Relaxed point defects in ScZn3N3 (P63/mmc)

Each is one defect in a periodic cell, named by the atoms that it adds and removes. Nearby atoms may have rearranged, and its site needn't be the most stable one. Unless it was free, the lattice is the bulk crystal's, which may come from another functional.

N in place of one Zn atom (N55Sc18Zn53, charge -3), loosely relaxed in r2SCAN:
126
Lattice="9.9057 0 0 4.9529 8.5786 0 0 0 16.8888" pbc="T T T"
Sc 0.067 0.094 0.235
Sc 8.349 2.788 0.191
Sc 11.472 2.751 0.283
N 1.994 0.753 1.127
N 5.003 0.934 1.209
N 8.067 0.897 1.203
N 9.87 3.998 1.192
N 8.301 6.633 1.199
N 11.571 6.661 1.244
N 3.306 3.79 1.3
N 6.602 3.809 1.257
N 4.977 6.672 1.286
N 0.859 1.377 1.743
Zn 3.518 1.892 2.182
Zn 6.59 1.881 2.175
Zn 4.956 4.764 2.164
Zn 8.269 4.78 2.174
Zn 11.514 4.791 2.173
Zn 6.72 7.438 2.182
Zn 9.921 7.626 2.161
Zn 13.175 7.666 2.17
Zn 1.338 1.122 3.757
Zn 8.255 1.021 4.068
Zn 9.858 3.761 4.069
N 3.161 1.883 4.176
N 6.525 1.907 4.229
Zn 3.257 3.805 4.162
Zn 6.586 3.82 4.2
N 4.913 4.787 4.23
N 8.219 4.816 4.226
N 11.502 4.772 4.223
Zn 4.934 6.713 4.166
Zn 11.542 6.68 4.215
N 9.882 7.636 4.221
N 6.557 7.746 4.178
N 13.172 7.667 4.221
Zn 4.858 0.972 4.261
Zn 8.197 6.73 4.257
N 9.763 1.978 4.548
Zn 3.172 1.887 6.195
Zn 6.618 1.902 6.246
Zn 8.266 4.745 6.244
Zn 11.496 4.75 6.24
Zn 4.922 4.784 6.24
Zn 6.559 7.742 6.194
Zn 13.192 7.69 6.239
Zn 9.898 7.63 6.266
Zn 9.885 1.918 6.399
N 4.92 0.964 7.186
N 3.27 3.816 7.189
N 6.583 3.821 7.198
N 4.931 6.696 7.188
N 8.227 6.689 7.183
N 11.542 6.68 7.199
N 1.636 0.957 7.273
N 8.209 0.952 7.289
N 9.883 3.85 7.289
Sc 3.285 0.011 8.438
Sc 4.923 2.86 8.409
Sc 6.59 5.747 8.405
Sc 13.185 5.736 8.427
Sc 6.591 0.014 8.455
Sc 9.887 0 8.481
Sc 8.224 2.878 8.485
Sc 11.546 2.878 8.479
Sc 9.887 5.727 8.454
N 3.295 1.922 9.697
N 6.593 1.924 9.705
N 9.898 1.919 9.731
N 4.936 4.783 9.666
N 8.241 4.781 9.703
N 11.552 4.782 9.704
N 6.594 7.634 9.698
N 9.896 7.639 9.698
N 13.199 7.633 9.707
Zn 4.944 0.975 10.62
Zn 3.31 3.828 10.641
Zn 6.566 3.844 10.626
Zn 4.95 6.661 10.642
Zn 8.237 6.678 10.622
Zn 11.555 6.676 10.63
Zn 1.654 0.953 10.658
Zn 8.248 0.956 10.66
Zn 9.901 3.825 10.661
N 4.96 0.955 12.625
N 8.258 6.672 12.629
N 11.563 6.671 12.645
N 1.652 0.955 12.684
N 8.261 0.955 12.696
Zn 3.303 1.906 12.736
Zn 6.609 1.909 12.697
Zn 9.908 1.908 12.707
N 3.305 3.813 12.66
N 6.602 3.817 12.652
N 9.908 3.813 12.695
Zn 8.256 4.764 12.706
Zn 11.559 4.763 12.721
N 4.955 6.672 12.664
Zn 6.605 7.626 12.739
Zn 9.909 7.624 12.672
Zn 13.211 7.625 12.713
Zn 4.95 4.767 12.77
Zn 4.995 0.94 14.678
Zn 6.671 3.78 14.727
Zn 8.283 6.652 14.68
Zn 11.569 6.665 14.708
Zn 8.311 0.948 14.782
Zn 1.653 0.965 14.78
Zn 3.261 3.782 14.764
Zn 9.945 3.778 14.788
Zn 4.956 6.722 14.759
N 9.933 7.623 15.531
N 3.368 1.896 15.568
N 6.627 1.909 15.606
N 4.974 4.762 15.632
N 8.27 4.766 15.596
N 11.588 4.786 15.615
N 6.641 7.587 15.567
N 13.218 7.608 15.635
N 9.938 1.898 15.702
Sc 4.973 2.834 16.833
Sc 6.627 5.699 16.832
Sc 8.308 8.542 16.801
Sc 11.581 8.564 16.849
Sc 9.906 5.697 16.864
Sc 13.185 5.715 16.885

N in place of one Zn atom (N55Sc18Zn53, charge -2, atomic moments summing to 0.8 μB), loosely relaxed in r2SCAN:
126
Lattice="9.9057 0 0 4.9529 8.5786 0 0 0 16.8888" pbc="T T T"
Sc 5.004 2.847 0.006
Sc 9.924 0.057 0.112
Sc 8.379 2.821 0.172
N 10.195 3.854 1.077
N 1.773 0.898 1.16
N 4.979 0.923 1.245
N 8.189 0.858 1.175
N 3.361 3.791 1.23
N 8.282 6.633 1.24
N 4.972 6.669 1.249
N 11.583 6.653 1.226
N 6.523 3.82 1.25
N 9.243 3.518 1.968
Zn 3.319 1.87 2.166
Zn 6.648 1.879 2.174
Zn 4.927 4.762 2.181
Zn 11.727 4.804 2.161
Zn 9.923 7.589 2.178
Zn 13.207 7.632 2.168
Zn 6.629 7.668 2.168
Zn 7.88 4.955 2.335
Zn 9.762 3.711 3.94
Zn 1.535 1.038 4.06
Zn 8.336 0.963 4.076
Zn 4.95 0.953 4.19
N 3.277 1.877 4.208
N 6.621 1.87 4.216
Zn 3.23 3.792 4.229
N 11.45 4.713 4.171
N 4.889 4.756 4.237
Zn 11.54 6.624 4.219
Zn 4.95 6.673 4.204
N 9.903 7.62 4.227
N 13.177 7.609 4.213
N 6.575 7.678 4.21
Zn 6.542 3.774 4.298
N 8.154 4.81 4.342
Zn 8.229 6.719 4.301
N 9.87 1.914 4.495
Zn 3.26 1.859 6.236
Zn 6.635 1.854 6.25
Zn 11.464 4.705 6.21
Zn 13.19 7.647 6.238
Zn 6.571 7.68 6.244
Zn 8.26 4.746 6.293
Zn 4.921 4.769 6.264
Zn 9.912 7.622 6.27
Zn 9.893 1.914 6.369
N 4.944 0.941 7.196
N 3.275 3.792 7.184
N 6.581 3.791 7.215
N 11.542 6.648 7.191
N 4.938 6.671 7.195
N 8.237 6.679 7.217
N 1.654 0.936 7.269
N 8.226 0.926 7.269
N 9.886 3.82 7.28
Sc 4.95 2.842 8.426
Sc 6.592 5.72 8.435
Sc 13.18 5.708 8.416
Sc 1.654 2.854 8.462
Sc 8.236 2.852 8.477
Sc 9.894 5.707 8.452
Sc 8.244 8.565 8.451
Sc 11.551 8.569 8.458
Sc 14.844 8.566 8.468
N 3.304 1.906 9.706
N 6.595 1.899 9.708
N 9.902 1.9 9.72
N 4.949 4.761 9.68
N 8.245 4.762 9.71
N 11.563 4.765 9.703
N 6.596 7.614 9.71
N 9.905 7.621 9.71
N 13.201 7.615 9.7
Zn 1.653 0.947 10.631
Zn 8.248 0.946 10.64
Zn 4.947 0.952 10.628
Zn 3.316 3.813 10.628
Zn 6.586 3.809 10.63
Zn 9.91 3.808 10.635
Zn 4.936 6.648 10.626
Zn 8.252 6.661 10.623
Zn 11.56 6.661 10.625
N 11.564 6.668 12.646
N 1.656 0.945 12.662
N 4.954 0.95 12.656
N 8.256 0.954 12.668
Zn 3.3 1.907 12.689
Zn 6.602 1.905 12.686
Zn 9.909 1.898 12.68
N 3.313 3.814 12.655
N 6.612 3.81 12.662
N 9.916 3.804 12.67
Zn 4.964 4.766 12.726
Zn 8.265 4.755 12.672
Zn 11.561 4.76 12.694
N 4.957 6.672 12.655
N 8.264 6.663 12.652
Zn 6.612 7.615 12.661
Zn 9.91 7.623 12.669
Zn 13.211 7.628 12.683
Zn 1.664 0.896 14.712
Zn 4.979 0.937 14.707
Zn 8.286 0.951 14.734
Zn 3.336 3.796 14.71
Zn 6.681 3.764 14.728
Zn 9.929 3.763 14.734
Zn 8.281 6.646 14.693
Zn 4.985 6.707 14.714
Zn 11.597 6.66 14.687
N 3.347 1.879 15.589
N 6.626 1.889 15.624
N 9.951 1.863 15.634
N 4.995 4.764 15.6
N 8.296 4.751 15.637
N 11.606 4.758 15.595
N 6.65 7.591 15.613
N 9.937 7.589 15.587
N 13.238 7.605 15.606
Sc 3.341 5.726 16.85
Sc 6.62 5.702 16.846
Sc 9.961 5.734 16.822
Sc 1.739 2.759 16.88
Sc 8.28 8.551 16.88
Sc 11.587 8.577 16.874

N in place of one Zn atom (N55Sc18Zn53, charge +2, atomic moments summing to 0.7 μB), loosely relaxed in r2SCAN:
126
Lattice="9.9057 0 0 4.9529 8.5786 0 0 0 16.8888" pbc="T T T"
Sc 1.658 2.865 0.04
Sc 8.254 2.864 0.04
Sc 9.908 5.728 0.002
Sc 4.954 8.576 0.039
Sc 8.262 8.576 0.003
Sc 11.548 8.572 0.002
N 1.652 0.951 1.249
N 4.952 0.954 1.23
N 8.249 0.95 1.246
N 3.303 3.814 1.233
N 6.598 3.812 1.229
N 9.905 3.816 1.249
N 4.95 6.669 1.231
N 8.252 6.67 1.231
N 11.557 6.67 1.232
Zn 3.309 1.903 2.188
Zn 6.598 1.903 2.188
Zn 9.906 1.907 2.197
Zn 4.954 4.767 2.185
Zn 8.255 4.773 2.187
Zn 11.557 4.774 2.189
Zn 6.611 7.622 2.187
Zn 9.906 7.626 2.185
Zn 13.201 7.623 2.189
Zn 1.653 0.953 4.221
Zn 4.954 0.953 4.222
Zn 8.255 0.954 4.222
N 3.302 1.906 4.221
N 6.603 1.906 4.221
N 9.905 1.906 4.221
Zn 3.303 3.813 4.222
Zn 6.604 3.813 4.222
Zn 9.906 3.814 4.222
N 4.952 4.766 4.221
N 8.253 4.765 4.221
N 11.557 4.765 4.222
Zn 4.954 6.673 4.222
Zn 8.256 6.673 4.221
Zn 11.557 6.673 4.222
N 6.603 7.624 4.221
N 9.905 7.624 4.221
N 13.207 7.624 4.222
Zn 9.906 1.907 6.245
Zn 3.308 1.902 6.255
Zn 6.597 1.903 6.255
Zn 4.953 4.768 6.256
Zn 8.254 4.774 6.255
Zn 11.557 4.773 6.256
Zn 6.611 7.623 6.254
Zn 9.906 7.625 6.257
Zn 13.201 7.623 6.256
N 1.652 0.95 7.194
N 4.951 0.952 7.21
N 8.249 0.952 7.196
N 3.306 3.814 7.212
N 6.597 3.814 7.212
N 9.903 3.816 7.193
N 4.951 6.668 7.211
N 8.252 6.671 7.21
N 11.556 6.671 7.211
Sc 1.656 2.864 8.403
Sc 4.955 2.86 8.446
Sc 8.251 2.864 8.404
Sc 3.306 5.72 8.446
Sc 6.602 5.72 8.446
Sc 9.905 5.729 8.441
Sc 4.952 8.576 8.403
Sc 8.263 8.576 8.441
Sc 11.547 8.575 8.442
N 9.912 1.914 9.645
N 3.292 1.905 9.732
N 6.624 1.904 9.735
N 4.958 4.77 9.697
N 8.271 4.762 9.733
N 11.55 4.763 9.732
N 6.606 7.647 9.732
N 9.909 7.63 9.703
N 13.213 7.647 9.734
Zn 1.602 0.987 10.551
Zn 4.955 0.958 10.615
Zn 8.311 0.987 10.551
Zn 3.307 3.816 10.617
Zn 6.603 3.816 10.617
Zn 9.908 3.759 10.55
Zn 4.955 6.671 10.616
Zn 8.254 6.675 10.614
Zn 11.559 6.674 10.615
N 4.955 0.973 12.665
N 1.23 1.204 12.664
N 8.681 1.202 12.665
Zn 3.225 1.906 12.667
Zn 6.681 1.905 12.667
N 9.907 1.908 12.667
N 9.91 3.325 12.665
N 3.291 3.808 12.666
N 6.617 3.808 12.666
Zn 8.292 4.703 12.665
Zn 11.517 4.701 12.666
Zn 4.952 4.766 12.665
N 4.955 6.688 12.665
N 8.242 6.667 12.665
N 11.573 6.665 12.667
Zn 9.908 7.627 12.665
Zn 6.568 7.692 12.667
Zn 13.244 7.695 12.667
Zn 4.955 0.957 14.716
Zn 3.307 3.817 14.715
Zn 6.602 3.818 14.714
Zn 4.955 6.671 14.714
Zn 8.255 6.674 14.717
Zn 11.56 6.674 14.718
Zn 1.603 0.985 14.78
Zn 8.311 0.987 14.781
Zn 9.908 3.759 14.78
N 3.292 1.904 15.597
N 6.623 1.905 15.599
N 4.958 4.772 15.632
N 8.271 4.762 15.6
N 11.55 4.762 15.599
N 6.607 7.645 15.598
N 9.908 7.63 15.628
N 13.214 7.646 15.598
N 9.913 1.913 15.685
Sc 4.95 2.866 16.886
Sc 3.306 5.717 16.887
Sc 6.6 5.719 16.886

N in place of one Sc atom (N55Sc17Zn54, charge -2, atomic moments summing to 1.5 μB), loosely relaxed in r2SCAN:
126
Lattice="9.9057 0 0 4.9529 8.5786 0 0 0 16.8888" pbc="T T T"
N 1.967 1.135 1.09
N 4.944 0.95 1.198
N 3.292 3.808 1.199
N 6.588 3.802 1.219
N 9.897 3.791 1.23
N 8.232 6.675 1.228
N 11.549 6.668 1.233
N 8.085 1.028 1.3
N 4.931 6.489 1.299
N 1.111 0.643 1.911
Zn 13.415 7.747 2.029
Zn 8.22 4.747 2.126
Zn 11.568 4.74 2.125
Zn 9.887 7.652 2.124
Zn 6.517 1.924 2.172
Zn 3.502 2.023 2.168
Zn 9.551 2.009 2.231
Zn 4.926 4.683 2.171
Zn 6.514 7.268 2.229
Zn 1.547 0.895 4.08
Zn 11.575 6.684 4.061
Zn 4.893 0.938 4.231
Zn 8.179 0.945 4.229
N 3.216 1.857 4.179
N 6.534 1.906 4.247
Zn 3.259 3.77 4.231
Zn 6.601 3.811 4.213
Zn 9.907 3.819 4.215
N 4.918 4.706 4.245
N 8.245 4.761 4.198
N 11.546 4.774 4.196
Zn 4.908 6.612 4.228
Zn 8.26 6.671 4.214
N 9.907 7.613 4.195
N 13.212 7.628 4.181
N 9.83 1.918 4.283
N 6.576 7.556 4.281
Zn 3.24 1.872 6.22
Zn 8.245 4.762 6.25
Zn 11.542 4.784 6.235
Zn 9.913 7.604 6.234
Zn 13.194 7.618 6.224
Zn 6.574 1.91 6.265
Zn 9.883 1.903 6.266
Zn 4.94 4.741 6.262
Zn 6.59 7.61 6.265
N 1.626 0.94 7.196
N 4.921 0.942 7.174
N 8.227 0.944 7.198
N 3.28 3.792 7.177
N 6.59 3.807 7.196
N 9.891 3.815 7.192
N 4.931 6.653 7.196
N 8.249 6.66 7.189
N 11.547 6.667 7.18
Sc 4.929 2.842 8.43
Sc 8.237 2.853 8.448
Sc 11.544 2.856 8.434
Sc 6.591 5.712 8.446
Sc 9.89 5.714 8.434
Sc 13.198 5.719 8.439
Sc 8.245 8.57 8.433
Sc 11.548 8.575 8.44
Sc 14.844 8.57 8.446
N 3.296 1.904 9.675
N 6.596 1.903 9.679
N 9.898 1.903 9.676
N 4.944 4.761 9.674
N 8.24 4.76 9.682
N 11.553 4.762 9.673
N 6.595 7.624 9.677
N 9.899 7.628 9.675
N 13.199 7.623 9.678
Zn 1.647 0.952 10.646
Zn 4.946 0.968 10.63
Zn 3.309 3.801 10.629
Zn 6.569 3.793 10.631
Zn 9.904 3.803 10.611
Zn 4.947 6.675 10.648
Zn 8.245 6.677 10.611
Zn 11.553 6.672 10.614
Zn 8.255 0.948 10.65
N 4.959 0.961 12.645
N 3.311 3.815 12.645
N 6.597 3.81 12.65
N 9.907 3.821 12.612
Zn 8.249 4.762 12.61
Zn 11.562 4.764 12.646
N 8.263 6.669 12.612
N 11.552 6.67 12.615
Zn 9.907 7.631 12.646
N 1.652 0.954 12.659
N 8.267 0.95 12.666
Zn 6.628 1.897 12.741
Zn 9.911 1.911 12.729
Zn 4.956 4.793 12.739
N 4.956 6.687 12.665
Zn 6.61 7.628 12.729
Zn 13.202 7.623 12.73
Zn 3.293 1.901 12.773
Zn 4.997 0.945 14.691
Zn 6.628 3.829 14.698
Zn 3.315 3.855 14.692
Zn 9.873 3.866 14.653
Zn 8.285 6.619 14.652
Zn 11.536 6.66 14.669
Zn 1.507 0.87 14.806
Zn 8.406 0.865 14.807
Zn 4.95 6.849 14.804
N 9.914 2.038 15.533
N 6.721 7.567 15.532
N 13.109 7.57 15.547
N 3.318 1.917 15.559
N 6.621 1.91 15.594
N 4.962 4.784 15.592
N 8.26 4.772 15.616
N 11.548 4.787 15.604
N 9.92 7.612 15.606
Sc 11.526 2.931 16.735
Sc 8.299 8.518 16.733
Sc 8.266 2.797 16.823
Sc 4.961 2.868 16.826
Sc 6.553 5.761 16.823
Sc 6.686 0 16.881
Sc 9.909 5.722 16.867
Sc 3.342 5.79 16.881

N in place of one Sc atom (N55Sc17Zn54, charge -4), loosely relaxed in r2SCAN:
126
Lattice="9.9057 0 0 4.9529 8.5786 0 0 0 16.8888" pbc="T T T"
Sc 6.435 5.862 0.115
N 4.588 6.591 1.01
N 4.94 0.98 1.206
N 3.297 3.816 1.236
N 6.575 3.767 1.182
N 9.881 3.802 1.247
N 8.357 6.716 1.237
N 11.492 6.691 1.201
N 1.773 1.049 1.305
N 8.118 1.028 1.29
Zn 9.898 1.664 1.999
N 5.633 6.444 1.977
Zn 13.165 7.713 1.986
Zn 8.184 4.8 2.099
Zn 11.586 4.791 2.092
Zn 9.943 7.678 2.119
Zn 6.546 1.921 2.162
Zn 3.338 1.967 2.167
Zn 4.955 4.541 2.241
Zn 6.879 7.883 2.225
Zn 9.892 3.779 3.995
Zn 5.093 6.674 3.967
Zn 8.251 0.924 4.087
Zn 11.631 6.68 4.106
N 13.294 7.594 4.147
Zn 1.658 0.997 4.218
Zn 4.95 0.956 4.206
N 6.611 1.901 4.247
N 9.893 1.892 4.191
Zn 6.602 3.814 4.236
Zn 3.279 3.854 4.235
N 8.255 4.764 4.185
N 11.52 4.772 4.187
Zn 8.316 6.67 4.187
N 9.972 7.629 4.214
N 3.322 1.942 4.251
N 4.947 4.753 4.329
N 6.714 7.68 4.36
Zn 9.884 1.921 6.208
Zn 8.269 4.771 6.22
Zn 11.513 4.78 6.212
Zn 9.926 7.629 6.237
Zn 13.277 7.611 6.176
Zn 3.306 1.916 6.262
Zn 6.616 1.905 6.254
Zn 4.95 4.788 6.278
Zn 6.62 7.637 6.294
N 1.648 0.977 7.221
N 4.954 0.958 7.193
N 8.256 0.951 7.188
N 3.285 3.818 7.206
N 6.611 3.817 7.21
N 9.894 3.818 7.18
N 4.958 6.676 7.223
N 8.275 6.669 7.215
N 11.569 6.679 7.174
Sc 6.621 0.003 8.421
Sc 9.908 0.01 8.443
Sc 4.956 2.866 8.44
Sc 8.251 2.871 8.447
Sc 11.556 2.869 8.435
Sc 9.901 5.728 8.436
Sc 13.199 5.723 8.432
Sc 3.313 0.017 8.452
Sc 6.608 5.727 8.453
N 3.305 1.919 9.685
N 6.61 1.916 9.675
N 9.905 1.916 9.677
N 4.958 4.772 9.678
N 8.257 4.774 9.68
N 11.558 4.778 9.675
N 6.611 7.636 9.68
N 9.91 7.643 9.672
N 13.207 7.635 9.668
Zn 4.963 0.986 10.632
Zn 3.32 3.82 10.636
Zn 9.904 3.812 10.617
Zn 8.247 6.682 10.625
Zn 11.559 6.691 10.615
Zn 8.252 0.95 10.656
Zn 1.644 0.955 10.65
Zn 6.58 3.81 10.653
Zn 4.942 6.68 10.663
N 4.944 0.981 12.646
N 8.246 0.963 12.648
N 3.303 3.821 12.642
N 9.895 3.826 12.607
N 8.24 6.677 12.62
N 11.511 6.675 12.59
N 1.636 0.959 12.66
Zn 3.272 1.909 12.746
Zn 9.895 1.916 12.742
N 6.576 3.83 12.654
Zn 8.238 4.768 12.673
Zn 11.554 4.767 12.659
N 4.923 6.711 12.653
Zn 9.873 7.652 12.666
Zn 6.613 1.92 12.8
Zn 6.586 7.63 12.757
Zn 13.159 7.631 12.832
Zn 4.935 4.822 12.853
Zn 4.918 0.953 14.712
Zn 3.238 3.806 14.715
Zn 9.868 3.861 14.681
Zn 8.224 6.641 14.707
Zn 11.421 6.648 14.655
Zn 1.477 0.891 14.824
Zn 8.369 0.918 14.816
Zn 6.622 3.872 14.753
Zn 4.93 6.893 14.862
N 13.016 7.599 15.407
N 9.882 2.04 15.541
N 4.921 4.772 15.528
N 3.266 1.912 15.596
N 6.584 1.915 15.587
N 8.245 4.788 15.619
N 11.497 4.757 15.58
N 6.68 7.601 15.554
N 9.861 7.649 15.591
Sc 13.156 5.774 16.737
Sc 3.242 0.012 16.831
Sc 6.617 0.01 16.812
Sc 4.931 2.887 16.845
Sc 8.254 2.826 16.884
Sc 11.497 2.817 16.88
Sc 9.856 5.733 16.867

N in place of one Sc atom (N55Sc17Zn54, charge -6), loosely relaxed in r2SCAN:
126
Lattice="9.9057 0 0 4.9529 8.5786 0 0 0 16.8888" pbc="T T T"
Sc 3.32 5.725 0.018
Sc 1.584 2.514 0.105
N 8.343 6.659 1.117
N 4.925 0.949 1.246
N 3.345 3.81 1.247
N 6.599 3.833 1.243
N 9.847 3.855 1.221
N 8.106 1.024 1.34
N 4.929 6.606 1.307
N 11.584 6.654 1.261
Zn 5.992 8.261 1.52
Zn 11.569 4.645 2.122
Zn 8.202 4.838 2.089
Zn 9.886 7.615 2.098
Zn 13.278 7.702 2.089
N 1.499 1.492 2.186
Zn 3.377 1.92 2.233
Zn 6.514 1.952 2.163
Zn 5.003 4.766 2.156
Zn 9.588 2.052 2.267
Zn 5.036 6.74 4.018
Zn 8.115 6.795 4.017
Zn 1.563 1.049 4.098
Zn 11.559 6.667 4.069
Zn 4.911 0.923 4.23
Zn 8.191 0.934 4.236
Zn 3.314 3.817 4.196
Zn 6.603 3.829 4.18
Zn 9.863 3.862 4.206
N 4.95 4.814 4.243
N 11.549 4.761 4.217
N 8.218 4.863 4.187
N 9.882 7.592 4.184
N 13.208 7.606 4.215
N 6.544 1.92 4.253
N 3.326 1.934 4.39
N 9.747 1.987 4.45
N 6.563 7.737 4.435
Zn 4.933 4.799 6.239
Zn 8.232 4.816 6.208
Zn 11.555 4.761 6.246
Zn 9.88 7.572 6.207
Zn 13.221 7.583 6.231
Zn 3.278 1.898 6.316
Zn 6.584 1.91 6.262
Zn 9.883 1.908 6.349
Zn 6.58 7.649 6.324
N 4.952 0.923 7.221
N 8.22 0.929 7.248
N 3.291 3.823 7.238
N 6.589 3.815 7.191
N 9.885 3.842 7.236
N 8.256 6.661 7.232
N 11.543 6.66 7.192
N 1.637 0.964 7.298
N 4.925 6.654 7.252
Sc 4.941 2.855 8.442
Sc 6.598 5.717 8.445
Sc 9.893 5.712 8.445
Sc 11.546 8.575 8.445
Sc 11.544 2.846 8.477
Sc 8.235 2.866 8.452
Sc 3.298 5.702 8.469
Sc 8.258 8.573 8.461
Sc 14.843 8.569 8.484
N 3.302 1.902 9.677
N 6.598 1.913 9.692
N 9.894 1.902 9.684
N 4.95 4.741 9.686
N 8.241 4.746 9.677
N 11.56 4.759 9.698
N 6.602 7.607 9.667
N 9.908 7.635 9.682
N 13.198 7.623 9.693
Zn 6.584 3.803 10.641
Zn 9.908 3.778 10.627
Zn 4.974 6.661 10.638
Zn 8.241 6.671 10.602
Zn 11.55 6.668 10.618
Zn 1.677 0.917 10.695
Zn 4.915 0.999 10.661
Zn 8.264 0.966 10.654
Zn 3.307 3.729 10.688
N 8.304 6.619 12.539
N 1.654 0.855 12.621
N 4.945 0.965 12.632
N 8.266 0.953 12.646
N 9.931 3.773 12.598
Zn 8.278 4.716 12.637
N 4.924 6.616 12.592
N 11.562 6.647 12.599
Zn 9.914 7.634 12.647
Zn 6.616 1.894 12.72
N 3.296 3.714 12.666
N 6.602 3.805 12.666
Zn 4.915 4.717 12.731
Zn 11.587 4.734 12.664
Zn 13.211 7.623 12.671
Zn 9.971 1.859 12.875
Zn 6.62 7.533 12.943
Zn 3.223 1.797 13.141
Zn 8.431 6.524 14.608
Zn 5.122 0.931 14.695
Zn 6.615 3.846 14.732
Zn 9.962 3.864 14.673
Zn 4.805 6.613 14.728
Zn 11.567 6.619 14.665
Zn 8.317 0.855 14.777
Zn 3.257 3.832 14.777
Zn 1.151 0.529 15.051
N 6.656 7.187 15.106
N 9.787 2.055 15.413
N 3.567 1.978 15.458
N 9.993 7.585 15.494
N 6.673 1.896 15.628
N 8.291 4.734 15.617
N 4.944 4.754 15.649
N 11.57 4.768 15.601
N 13.118 7.554 15.555
Sc 8.452 8.53 16.734
Sc 8.277 2.833 16.809
Sc 4.915 2.872 16.839
Sc 6.609 5.878 16.815
N 1.701 0.562 16.858
Sc 9.943 5.647 16.867
Sc 11.699 8.569 16.886

N in place of one Sc atom (N55Sc17Zn54, charge -1, atomic moments summing to 0.8 μB), loosely relaxed in r2SCAN:
126
Lattice="9.9057 0 0 4.9529 8.5786 0 0 0 16.8888" pbc="T T T"
N 1.835 1.062 1.028
N 4.891 0.945 1.217
N 3.263 3.764 1.218
N 6.577 3.798 1.219
N 9.897 3.792 1.224
N 8.232 6.675 1.226
N 11.546 6.666 1.23
N 8.077 1.023 1.308
N 4.925 6.486 1.308
N 1.059 0.61 1.812
Zn 8.205 4.738 2.128
Zn 11.565 4.744 2.148
Zn 9.89 7.647 2.147
Zn 13.375 7.725 2.054
Zn 6.506 1.924 2.176
Zn 3.573 2.063 2.237
Zn 4.919 4.674 2.176
Zn 9.5 2.057 2.253
Zn 6.532 7.2 2.256
Zn 11.58 6.686 4.086
Zn 1.558 0.899 4.192
Zn 8.184 0.943 4.245
N 3.223 1.862 4.198
N 6.54 1.904 4.248
Zn 6.598 3.809 4.222
Zn 9.908 3.827 4.238
N 4.92 4.711 4.247
N 8.242 4.758 4.199
N 11.545 4.778 4.21
Zn 4.909 6.616 4.245
Zn 8.269 6.667 4.24
N 9.911 7.61 4.209
N 13.217 7.631 4.186
Zn 4.905 0.931 4.284
N 9.846 1.917 4.259
Zn 3.258 3.784 4.284
N 6.584 7.568 4.261
Zn 13.198 7.62 6.233
Zn 3.262 1.885 6.262
Zn 6.585 1.913 6.274
Zn 9.88 1.91 6.278
Zn 4.949 4.747 6.273
Zn 8.243 4.76 6.262
Zn 11.539 4.79 6.256
Zn 6.594 7.602 6.279
Zn 9.917 7.599 6.255
N 1.633 0.942 7.181
N 4.931 0.944 7.177
N 8.236 0.946 7.193
N 3.285 3.799 7.179
N 6.591 3.806 7.194
N 9.893 3.813 7.187
N 4.937 6.658 7.193
N 8.25 6.661 7.187
N 11.55 6.669 7.188
Sc 4.937 2.849 8.435
Sc 11.55 2.863 8.439
Sc 9.896 5.714 8.442
Sc 13.203 5.723 8.439
Sc 8.254 8.573 8.44
Sc 11.556 8.575 8.438
Sc 14.848 8.573 8.445
Sc 8.239 2.858 8.45
Sc 6.596 5.709 8.45
N 3.298 1.907 9.672
N 6.602 1.904 9.677
N 9.903 1.905 9.668
N 4.948 4.767 9.675
N 8.249 4.764 9.68
N 11.557 4.765 9.671
N 6.6 7.628 9.669
N 9.903 7.628 9.671
N 13.206 7.628 9.675
Zn 1.649 0.953 10.64
Zn 4.951 0.968 10.618
Zn 8.26 0.95 10.647
Zn 3.313 3.805 10.62
Zn 6.574 3.797 10.618
Zn 9.907 3.803 10.602
Zn 4.952 6.679 10.645
Zn 8.247 6.679 10.602
Zn 11.561 6.675 10.607
N 4.961 0.964 12.633
N 3.315 3.816 12.635
N 6.597 3.811 12.639
N 9.906 3.822 12.606
Zn 8.247 4.762 12.592
Zn 11.562 4.762 12.63
N 8.262 6.67 12.607
N 11.549 6.669 12.613
Zn 9.905 7.633 12.629
N 8.269 0.949 12.672
N 1.652 0.956 12.658
Zn 3.292 1.902 12.745
Zn 6.63 1.899 12.72
Zn 9.912 1.911 12.704
Zn 4.958 4.797 12.721
N 4.956 6.691 12.671
Zn 6.61 7.631 12.704
Zn 13.201 7.623 12.702
Zn 9.857 3.862 14.636
Zn 8.272 6.608 14.637
Zn 5.005 0.953 14.664
Zn 6.619 3.824 14.677
Zn 3.326 3.858 14.667
Zn 11.536 6.661 14.66
Zn 1.527 0.884 14.79
Zn 8.413 0.861 14.794
Zn 4.951 6.857 14.793
N 9.92 2.037 15.541
N 6.722 7.577 15.541
N 3.318 1.917 15.565
N 6.616 1.905 15.597
N 4.956 4.781 15.596
N 8.253 4.767 15.606
N 11.547 4.788 15.599
N 9.919 7.612 15.599
N 13.107 7.568 15.559
Sc 11.528 2.975 16.701
Sc 8.34 8.498 16.699
Sc 8.257 2.801 16.81
Sc 4.951 2.861 16.811
Sc 6.554 5.754 16.81
Sc 9.899 5.718 16.872
Sc 13.244 5.8 16.871
Sc 11.643 8.572 16.871
